Relaxed crystal structures

Cu6ZnSn (P4/mmm), relaxed in r2SCAN:
{"group": "P4/mmm", "cell": {"a": 3.474, "c": 9.677}, "sites": [["Cu", "2g", 0, 0, 0.37], ["Cu", "4i", 0, 0.5, 0.1883], ["Zn", "1c", 0.5, 0.5, 0], ["Sn", "1d", 0.5, 0.5, 0.5]]}

Cu6ZnSn (P-6m2), relaxed in r2SCAN:
{"group": "P-6m2", "cell": {"a": 5.293, "c": 4.274}, "sites": [["Sn", "1c", "1/3", "2/3", 0], ["Zn", "1f", "2/3", "1/3", 0.5], ["Cu", "3j", 0.8344, 0.1656, 0], ["Cu", "3k", 0.1583, 0.8417, 0.5]]}

Cu6ZnSn (R-3m), relaxed in r2SCAN:
{"group": "R-3m", "cell": {"a": 4.173, "c": 20.663}, "sites": [["Sn", "3a", 0, 0, 0], ["Zn", "3b", 0, 0, 0.5], ["Cu", "6c", 0, 0, 0.1288], ["Cu", "6c", 0, 0, 0.2486], ["Cu", "6c", 0, 0, 0.3816]]}

Cu6ZnSn (Pmm2), relaxed in r2SCAN:
{"group": "Pmm2", "cell": {"a": 5.309, "b": 4.259, "c": 4.583}, "sites": [["Sn", "1a", 0, 0, 0], ["Cu", "1c", 0.5, 0, -0.0051], ["Cu", "2e", 0.2625, 0, 0.4992], ["Zn", "1d", 0.5, 0.5, 0.326], ["Cu", "1b", 0, 0.5, 0.3556], ["Cu", "2f", 0.2629, 0.5, 0.8214]]}

Cu6ZnSn (P21/m), relaxed in r2SCAN:
{"group": "P2_1/m", "cell": {"a": 10.653, "b": 4.26, "c": 4.569, "beta": 89.57}, "sites": [["Sn", "2e", 0.8694, 0.25, 0.8383], ["Cu", "2e", 0.1339, 0.25, 0.8066], ["Zn", "2e", 0.3789, 0.25, 0.8316], ["Cu", "2e", 0.6156, 0.25, 0.8293], ["Cu", "2e", -0.0009, 0.25, 0.3429], ["Cu", "2e", 0.2625, 0.25, 0.3353], ["Cu", "2e", 0.4994, 0.25, 0.3325], ["Cu", "2e", 0.7363, 0.25, 0.338]]}

Cu6ZnSn (Fm-3m), relaxed in r2SCAN:
{"group": "Fm-3m", "cell": {"a": 7.46}, "sites": [["Cu", "24d", 0, 0.25, 0.25], ["Zn", "4a", 0, 0, 0], ["Sn", "4b", 0.5, 0.5, 0.5]]}

Cu6ZnSn (I41/amd), relaxed in r2SCAN:
{"group": "I4_1/amd", "origin": 1, "cell": {"a": 5.349, "c": 14.499}, "sites": [["Sn", "4a", 0, 0, 0], ["Zn", "4b", 0, 0, 0.5], ["Cu", "8e", 0, 0, 0.2483], ["Cu", "16f", 0.2644, 0.25, 0.125]]}

Cu6ZnSn (P-1), relaxed in r2SCAN:
{"group": "P-1", "cell": {"a": 4.439, "b": 4.442, "c": 67.608, "alpha": 90.08, "beta": 89.94, "gamma": 120.01}, "sites": [["Sn", "2i", -0.0001, 0, 0.0209], ["Sn", "2i", 0.3329, 0.6668, 0.0368], ["Sn", "2i", 0.333, 0.6684, 0.0787], ["Sn", "2i", 0.666, 0.3352, 0.0946], ["Sn", "2i", 0.666, 0.3305, 0.1373], ["Cu", "2i", -0.0014, -0.0026, 0.1479], ["Cu", "2i", 0.3331, 0.6643, 0.1481], ["Cu", "2i", 0.3343, -0.0003, 0.1781], ["Cu", "2i", -0.0007, 0.3314, 0.1782], ["Cu", "2i", 0.6671, 0.6602, 0.1781], ["Zn", "2i", 0.6658, -0.0033, 0.2086], ["Cu", "2i", -0.0003, 0.6629, 0.2086], ["Cu", "2i", 0.3344, 0.3296, 0.2086], ["Cu", "2i", 0.0001, -0.0026, 0.2392], ["Cu", "2i", 0.3321, 0.6611, 0.2392], ["Cu", "2i", 0.6684, 0.3337, 0.2394], ["Zn", "2i", 0.3324, -0.0031, 0.2699], ["Cu", "2i", -0.0004, 0.3299, 0.27], ["Cu", "2i", 0.6669, 0.6653, 0.27], ["Cu", "2i", 0.6665, -0.0014, 0.3007], ["Cu", "2i", -0.0023, 0.661, 0.3006], ["Cu", "2i", 0.3352, 0.3339, 0.3006], ["Zn", "2i", -0.0002, -0.002, 0.3313], ["Cu", "2i", 0.3333, 0.6654, 0.3313], ["Cu", "2i", 0.6659, 0.3306, 0.3314], ["Cu", "2i", 0.3327, -0.0023, 0.3621], ["Cu", "2i", 0.0014, 0.3345, 0.362], ["Cu", "2i", 0.6647, 0.6625, 0.362], ["Zn", "2i", 0.6667, -0.0012, 0.3928], ["Cu", "2i", -0.0004, 0.6657, 0.3927], ["Cu", "2i", 0.3327, 0.331, 0.3927], ["Cu", "2i", 0.0002, -0.0011, 0.4235], ["Cu", "2i", 0.3314, 0.6627, 0.4234], ["Cu", "2i", 0.6676, 0.335, 0.4234], ["Zn", "2i", 0.3341, -0.0007, 0.4542], ["Cu", "2i", -0.0004, 0.3324, 0.4541], ["Cu", "2i", 0.6665, 0.6665, 0.4541], ["Cu", "2i", 0.6689, -0.0004, 0.4849], ["Cu", "2i", -0.0018, 0.6645, 0.4848], ["Cu", "2i", 0.3333, 0.3351, 0.4848]]}

Cu6ZnSn (P-1), relaxed in r2SCAN:
{"group": "P-1", "cell": {"a": 4.449, "b": 4.453, "c": 66.385, "alpha": 90.09, "beta": 89.86, "gamma": 120}, "sites": [["Sn", "2i", -0.0004, 0.0001, 0.0213], ["Sn", "2i", 0.3321, 0.6667, 0.0376], ["Sn", "2i", 0.3317, 0.6673, 0.0801], ["Sn", "2i", 0.6641, 0.3338, 0.0975], ["Sn", "2i", 0.0031, -0.0007, 0.1364], ["Cu", "2i", 0.6703, 0.3325, 0.1377], ["Cu", "2i", 0.3374, 0.6662, 0.1427], ["Cu", "2i", 0.3416, 0.0078, 0.1725], ["Cu", "2i", -0.0009, 0.3321, 0.1726], ["Cu", "2i", 0.6742, 0.6603, 0.1726], ["Zn", "2i", 0.6704, -0.0009, 0.2037], ["Cu", "2i", 0.0071, 0.6681, 0.2036], ["Cu", "2i", 0.3378, 0.3336, 0.2036], ["Cu", "2i", 0.0045, 0.0008, 0.2348], ["Cu", "2i", 0.3367, 0.6645, 0.235], ["Cu", "2i", 0.6731, 0.3373, 0.2348], ["Zn", "2i", 0.3371, 0.0007, 0.2661], ["Cu", "2i", 0.003, 0.3327, 0.2661], ["Cu", "2i", 0.6712, 0.6678, 0.2661], ["Cu", "2i", 0.6697, 0.0006, 0.2973], ["Cu", "2i", 0.0018, 0.6637, 0.2973], ["Cu", "2i", 0.3386, 0.3367, 0.2973], ["Zn", "2i", 0.0028, 0.0001, 0.3285], ["Cu", "2i", 0.3363, 0.6675, 0.3285], ["Cu", "2i", 0.669, 0.3328, 0.3286], ["Cu", "2i", 0.3354, -0.0003, 0.3598], ["Cu", "2i", 0.0038, 0.3361, 0.3597], ["Cu", "2i", 0.6674, 0.6641, 0.3597], ["Zn", "2i", 0.6687, -0.0001, 0.391], ["Cu", "2i", 0.0018, 0.667, 0.3909], ["Cu", "2i", 0.3348, 0.3324, 0.3909], ["Cu", "2i", 0.0018, -0.0002, 0.4222], ["Cu", "2i", 0.333, 0.6636, 0.4221], ["Cu", "2i", 0.6692, 0.336, 0.4222], ["Zn", "2i", 0.335, -0.0002, 0.4534], ["Cu", "2i", 0.0007, 0.3329, 0.4533], ["Cu", "2i", 0.6676, 0.6671, 0.4533], ["Cu", "2i", 0.6694, 0, 0.4846], ["Cu", "2i", -0.0016, 0.6646, 0.4845], ["Cu", "2i", 0.3338, 0.3352, 0.4845]]}

Cu6ZnSn (P21/m), relaxed in r2SCAN:
{"group": "P2_1/m", "cell": {"a": 53.512, "b": 4.246, "c": 4.564, "beta": 89.93}, "sites": [["Cu", "2e", -0.0002, 0.25, 0.3373], ["Cu", "2e", 0.0265, 0.25, 0.8036], ["Cu", "2e", 0.0531, 0.25, 0.3347], ["Sn", "2e", 0.0795, 0.25, 0.8287], ["Cu", "2e", 0.1058, 0.25, 0.3336], ["Cu", "2e", 0.1326, 0.25, 0.799], ["Cu", "2e", 0.1594, 0.25, 0.331], ["Sn", "2e", 0.1857, 0.25, 0.8268], ["Cu", "2e", 0.212, 0.25, 0.3338], ["Cu", "2e", 0.2389, 0.25, 0.7995], ["Cu", "2e", 0.2648, 0.25, 0.3306], ["Zn", "2e", 0.288, 0.25, 0.8289], ["Cu", "2e", 0.312, 0.25, 0.3329], ["Cu", "2e", 0.3354, 0.25, 0.8294], ["Cu", "2e", 0.359, 0.25, 0.3373], ["Zn", "2e", 0.3825, 0.25, 0.8379], ["Cu", "2e", 0.406, 0.25, 0.3401], ["Cu", "2e", 0.4295, 0.25, 0.8349], ["Cu", "2e", 0.453, 0.25, 0.3408], ["Zn", "2e", 0.4765, 0.25, 0.8398], ["Cu", "2e", 0.4999, 0.25, 0.3409], ["Cu", "2e", 0.5234, 0.25, 0.8357], ["Cu", "2e", 0.5469, 0.25, 0.3419], ["Zn", "2e", 0.5704, 0.25, 0.8411], ["Cu", "2e", 0.5939, 0.25, 0.3427], ["Cu", "2e", 0.6174, 0.25, 0.837], ["Cu", "2e", 0.6409, 0.25, 0.3424], ["Zn", "2e", 0.6643, 0.25, 0.8413], ["Cu", "2e", 0.688, 0.25, 0.3418], ["Cu", "2e", 0.7111, 0.25, 0.838], ["Cu", "2e", 0.7352, 0.25, 0.3441], ["Sn", "2e", 0.7617, 0.25, 0.8421], ["Cu", "2e", 0.7877, 0.25, 0.3449], ["Cu", "2e", 0.8145, 0.25, 0.8094], ["Cu", "2e", 0.841, 0.25, 0.3401], ["Sn", "2e", 0.8675, 0.25, 0.8342], ["Cu", "2e", 0.8938, 0.25, 0.3392], ["Cu", "2e", 0.9205, 0.25, 0.8053], ["Cu", "2e", 0.9473, 0.25, 0.3377], ["Sn", "2e", 0.9736, 0.25, 0.8325]]}

Cu6ZnSn (P21/m), relaxed in r2SCAN:
{"group": "P2_1/m", "cell": {"a": 6.987, "b": 4.265, "c": 7.033, "beta": 97.99}, "sites": [["Sn", "2e", 0.7924, 0.25, 0.04], ["Zn", "2e", 0.2963, 0.25, 0.5452], ["Cu", "2e", 0.0365, 0.25, 0.7718], ["Cu", "2e", 0.5346, 0.25, 0.2955], ["Cu", "2e", 0.1733, 0.25, 0.1891], ["Cu", "2e", 0.9188, 0.25, 0.423], ["Cu", "2e", 0.4178, 0.25, 0.9108], ["Cu", "2e", 0.6656, 0.25, 0.6553]]}

Cu6ZnSn (Cmcm), relaxed in r2SCAN:
{"group": "Cmcm", "cell": {"a": 5.126, "b": 59.442, "c": 4.199}, "sites": [["Cu", "4c", 0, 0.0245, 0.25], ["Cu", "4c", 0, 0.0995, 0.25], ["Cu", "4c", 0, 0.376, 0.25], ["Cu", "4c", 0, 0.4501, 0.25], ["Cu", "4c", 0, 0.6735, 0.25], ["Cu", "4c", 0, 0.8762, 0.25], ["Cu", "8g", 0.247, 0.2205, 0.25], ["Cu", "8g", 0.2478, 0.3393, 0.25], ["Cu", "8g", 0.2485, 0.0622, 0.25], ["Cu", "8g", 0.2491, 0.6362, 0.25], ["Cu", "8g", 0.2486, 0.9131, 0.25], ["Cu", "8g", 0.2485, 0.9877, 0.25], ["Zn", "4c", 0, 0.5251, 0.25], ["Zn", "4c", 0, 0.5991, 0.25], ["Zn", "4c", 0, 0.9503, 0.25], ["Sn", "4c", 0, 0.1794, 0.25], ["Sn", "4c", 0, 0.2971, 0.25], ["Sn", "4c", 0, 0.7608, 0.25]]}
